Relaxed structures: Ti4C3As

In Ti4C3As, a fraction x of the As atoms was replaced by Sb. Every composition used one cell of 16 atoms with 2 of these sites, and the atoms and the lattice relaxed.

Ti4C3As (C2/m), relaxed in r2SCAN (VASP):
{"group": "C2/m", "cell": {"a": 5.46, "b": 3.149, "c": 11.089, "beta": 99.41}, "sites": [["As", "2d", 0, 0.5, 0.5], ["C", "2a", 0, 0, 0], ["C", "4i", 0.2432, 0.5, 0.23], ["Ti", "4i", 0.1085, 0, 0.3269], ["Ti", "4i", 0.1305, 0.5, 0.8911]]}

Ti4C3As (C2/m), relaxed in PBEsol (GPAW):
{"group": "C2/m", "cell": {"a": 5.401, "b": 3.109, "c": 11.1, "beta": 99.34}, "sites": [["As", "2d", 0, 0.5, 0.5], ["C", "2a", 0, 0, 0], ["C", "4i", 0.2426, 0.5, 0.2274], ["Ti", "4i", 0.1081, 0, 0.3237], ["Ti", "4i", 0.1306, 0.5, 0.8921]]}

Ti4C3As (C2/m), relaxed in SCAN+rVV10 (VASP):
{"group": "C2/m", "cell": {"a": 5.435, "b": 3.133, "c": 11.073, "beta": 99.42}, "sites": [["As", "2d", 0, 0.5, 0.5], ["C", "2a", 0, 0, 0], ["C", "4i", 0.2441, 0.5, 0.2295], ["Ti", "4i", 0.1098, 0, 0.3263], ["Ti", "4i", 0.1302, 0.5, 0.8914]]}

Ti8C6SbAs (P2/m), relaxed in PBEsol (GPAW):
{"group": "P2/m", "cell": {"a": 5.378, "b": 3.114, "c": 11.52, "beta": 98.79}, "sites": [["As", "1g", 0.5, 0, 0.5], ["C", "1a", 0, 0, 0], ["C", "1e", 0.5, 0.5, 0], ["C", "2m", 0.2616, 0, 0.7792], ["C", "2n", 0.2386, 0.5, 0.2181], ["Sb", "1f", 0, 0.5, 0.5], ["Ti", "2m", 0.1052, 0, 0.3082], ["Ti", "2m", 0.3676, 0, 0.1032], ["Ti", "2n", 0.1331, 0.5, 0.8964], ["Ti", "2n", 0.4027, 0.5, 0.689]]}

Ti8C6SbAs (P2/m), relaxed in SCAN+rVV10 (VASP):
{"group": "P2/m", "cell": {"a": 5.405, "b": 3.131, "c": 11.557, "beta": 98.88}, "sites": [["As", "1g", 0.5, 0, 0.5], ["C", "1a", 0, 0, 0], ["C", "1e", 0.5, 0.5, 0], ["C", "2m", 0.2607, 0, 0.7776], ["C", "2n", 0.2395, 0.5, 0.2195], ["Sb", "1f", 0, 0.5, 0.5], ["Ti", "2m", 0.1068, 0, 0.3091], ["Ti", "2m", 0.3677, 0, 0.1037], ["Ti", "2n", 0.1332, 0.5, 0.8961], ["Ti", "2n", 0.4014, 0.5, 0.6877]]}

Ti4C3Sb (C2/m), relaxed in r2SCAN (VASP):
{"group": "C2/m", "cell": {"a": 5.457, "b": 3.156, "c": 11.868, "beta": 98.85}, "sites": [["C", "2a", 0, 0, 0], ["C", "4i", 0.2387, 0.5, 0.2158], ["Sb", "2d", 0, 0.5, 0.5], ["Ti", "4i", 0.1006, 0, 0.3014], ["Ti", "4i", 0.1331, 0.5, 0.8994]]}

Ti4C3Sb (C2/m), relaxed in PBEsol (GPAW):
{"group": "C2/m", "cell": {"a": 5.411, "b": 3.126, "c": 11.757, "beta": 98.82}, "sites": [["C", "2a", 0, 0, 0], ["C", "4i", 0.2382, 0.5, 0.2148], ["Sb", "2d", 0, 0.5, 0.5], ["Ti", "4i", 0.1005, 0, 0.302], ["Ti", "4i", 0.1331, 0.5, 0.8991]]}
